Relaxed surfaces of ScPtMg2 (Fm-3m)

Miller indices refer to the conventional cell with roughly a = 6.7 Å. A slab's termination, or an adsorbate's site, needn't be the most stable one. Unless it was free, the lattice is the bulk crystal's, which may come from another functional.

A (311) slab (28 Mg, 14 Pt and 14 Sc atoms), relaxed in r2SCAN with the first 22 atoms held:
56
Lattice="8.0381 0 0 2.6794 8.8865 0 0 0 28.7519" pbc="T T F"
Mg 6.698 2.828 11.902
Mg 8.038 7.271 11.902
Pt 4.019 3.635 12.397
Pt 5.359 8.079 12.397
Mg 0 0 12.892
Mg 1.34 4.443 12.892
Sc 5.359 0.808 13.387
Sc 6.698 5.251 13.387
Mg 2.679 1.616 13.881
Mg 4.019 6.059 13.881
Pt 8.038 2.424 14.376
Pt 9.378 6.867 14.376
Mg 5.359 3.231 14.871
Mg 6.698 7.675 14.871
Sc 2.679 4.039 15.365
Sc 4.019 8.483 15.365
Mg 6.698 0.404 15.86
Mg 8.038 4.847 15.86
Pt 4.019 1.212 16.355
Pt 5.359 5.655 16.355
Mg 1.34 2.02 16.85
Mg 2.679 6.463 16.85
Sc 5.154 8.311 7.284
Mg 6.15 4.696 7.361
Mg 5.159 0.98 7.943
Mg 10.137 7.683 8.012
Mg 1.841 4.4 8.234
Pt 4.262 6.177 8.598
Pt 2.576 1.706 8.682
Mg 7.744 2.229 8.857
Sc 7.342 6.97 9.124
Sc 4.55 3.498 9.612
Mg 4.067 8.55 10.103
Pt 6.616 0.083 10.301
Pt 8.03 4.788 10.566
Mg 4.077 0.778 10.75
Sc 2.413 6.099 10.699
Sc 1.757 2.556 11.002
Mg 5.363 5.855 11.007
Sc 6.281 2.291 17.75
Mg 5.355 7.879 17.745
Mg 3.962 4.07 18.002
Sc 8.305 7.635 18.053
Pt 8.046 0.059 18.186
Pt 9.46 4.764 18.45
Mg 6.651 5.184 18.649
Sc 3.488 1.349 19.139
Sc 3.375 6.764 19.628
Mg 8.332 2.618 19.895
Pt 5.463 3.141 20.07
Pt 6.455 7.557 20.154
Mg 6.197 0.448 20.518
Mg 8.618 6.05 20.74
Mg 2.879 3.867 20.809
Mg 1.888 0.152 21.391
Sc 5.563 5.423 21.468

A (311) slab (14 Mg, 7 Pt and 7 Sc atoms), relaxed in r2SCAN with the first 10 atoms held:
28
Lattice="4.6408 0 0 -2.3204 7.6959 0 0 0 28.2572" pbc="T T F"
Sc 0 0 11.902
Mg 2.32 4.897 12.397
Pt 2.32 2.099 12.892
Mg 0 6.996 13.387
Sc 0 4.198 13.881
Mg 0 1.399 14.376
Pt 2.32 6.297 14.871
Mg 2.32 3.498 15.365
Sc 2.32 0.7 15.86
Mg 0 5.597 16.355
Mg 2.32 4.683 6.669
Sc 2.32 1.443 7.647
Mg 0 4.107 8.488
Pt 0 1.399 9.224
Mg 2.32 6.283 9.272
Sc 2.32 3.191 10.059
Mg 2.32 0.279 10.279
Pt 0 5.425 11.025
Mg 0 2.773 11.543
Pt 0 2.71 16.576
Mg 2.32 7.55 17.581
Sc 2.32 4.511 18.007
Pt 0 6.032 18.957
Sc 0 2.812 19.139
Mg 2.32 0.839 19.751
Pt 2.32 3.526 20.357
Mg 2.32 6.392 20.364
Mg 0 4.702 21.375

A (331) slab (28 Mg, 14 Pt and 14 Sc atoms), relaxed in r2SCAN with the first 22 atoms held:
56
Lattice="9.2816 0 0 2.3204 10.1144 0 0 0 25.4397" pbc="T T F"
Mg 2.32 5.856 10.838
Mg 6.961 5.856 10.838
Pt 4.641 4.259 11.214
Pt 9.282 4.259 11.214
Mg 2.32 2.662 11.591
Mg 6.961 2.662 11.591
Sc 4.641 1.065 11.967
Sc 9.282 1.065 11.967
Mg 4.641 9.582 12.343
Mg 9.282 9.582 12.343
Pt 2.32 7.985 12.72
Pt 6.961 7.985 12.72
Mg 4.641 6.388 13.096
Mg 9.282 6.388 13.096
Sc 2.32 4.791 13.473
Sc 6.961 4.791 13.473
Mg 4.641 3.194 13.849
Mg 9.282 3.194 13.849
Pt 2.32 1.597 14.226
Pt 6.961 1.597 14.226
Mg 0 0 14.602
Mg 4.641 0 14.602
Mg 2.671 5.235 6.725
Mg 9.139 7.348 6.765
Sc 10.853 9.835 7.73
Mg 4.69 8.811 7.826
Pt 2.171 7.258 8.23
Pt 7.106 7.053 8.437
Mg 5.123 0.207 8.453
Mg 9.387 5.151 8.72
Sc 6.738 3.184 8.809
Sc 4.703 5.911 8.94
Sc 3.518 2.979 9.046
Mg 9.654 2.213 9.258
Pt 2.541 0.641 9.847
Sc 9.188 7.96 9.816
Pt 7.389 0.656 9.862
Mg 2.835 8.841 10.238
Mg 6.191 8.55 10.336
Mg 3.091 7.42 15.104
Mg 6.447 7.129 15.202
Pt 4.42 5.215 15.592
Pt 8.853 5.199 15.577
Sc 9.375 8.01 15.623
Mg 6.589 3.643 16.181
Sc 3.443 2.876 16.393
Sc 4.579 10.059 16.5
Sc 9.505 2.672 16.631
Mg 6.856 0.704 16.72
Mg 1.838 5.648 16.987
Pt 2.176 8.917 17.002
Pt 7.111 8.712 17.21
Mg 4.592 7.159 17.614
Sc 7.71 6.135 17.71
Mg 4.29 0.621 18.715
Mg 9.424 8.622 18.675

A (210) slab (28 Mg, 14 Pt and 14 Sc atoms), relaxed in r2SCAN with the first 20 atoms held:
56
Lattice="8.0381 0 0 -2.6794 11.9825 0 0 0 25.1729" pbc="T T F"
Mg 4.019 0 11.119
Mg 5.359 2.996 11.119
Mg -1.34 5.991 11.119
Mg 0 8.987 11.119
Pt 2.679 2.397 11.853
Sc 4.019 5.392 11.853
Pt 5.359 8.388 11.853
Sc -1.34 11.383 11.853
Mg 0 1.797 12.586
Mg 1.34 4.793 12.586
Mg 2.679 7.789 12.586
Mg 4.019 10.784 12.586
Sc 5.359 1.198 13.32
Pt 6.698 4.194 13.32
Sc 0 7.19 13.32
Pt 1.34 10.185 13.32
Mg 2.679 0.599 14.054
Mg 4.019 3.595 14.054
Mg 5.359 6.59 14.054
Mg -1.34 9.586 14.054
Sc 2.275 0.431 7.131
Mg 3.279 8.756 7.288
Mg -0.668 5.233 7.763
Pt 1.216 2.995 7.869
Mg 6.569 2.341 8.346
Sc 0.309 8.217 8.423
Mg 2.447 11.704 8.376
Mg 2.617 5.567 8.476
Sc 3.459 2.578 9.182
Pt 5.203 4.685 9.208
Pt -0.009 10.846 9.15
Mg 5.013 7.323 9.309
Mg 5.433 10.265 9.267
Mg 0.956 1.033 9.617
Sc 0.538 3.844 10.168
Sc 2.782 9.286 10.189
Pt 6.607 0.527 10.573
Pt 1.23 6.714 10.573
Pt 2.82 5.795 14.514
Pt 0.021 0.046 14.694
Sc 3.568 9.136 14.919
Sc 1.31 3.333 15.009
Mg 6.606 2.551 15.668
Pt 4.011 1.823 15.892
Mg -0.894 5.377 15.852
Sc 0.714 10.287 15.856
Pt -1.013 8.003 16.125
Mg 1.594 7.003 16.404
Mg 3.199 11.899 16.449
Sc 3.756 4.358 16.739
Mg 1.63 0.94 16.846
Mg 5.65 10.234 16.874
Mg 4.696 7.372 17.223
Pt 2.69 9.333 17.295
Mg 0.769 3.981 17.865
Sc 0.169 8.716 18.307
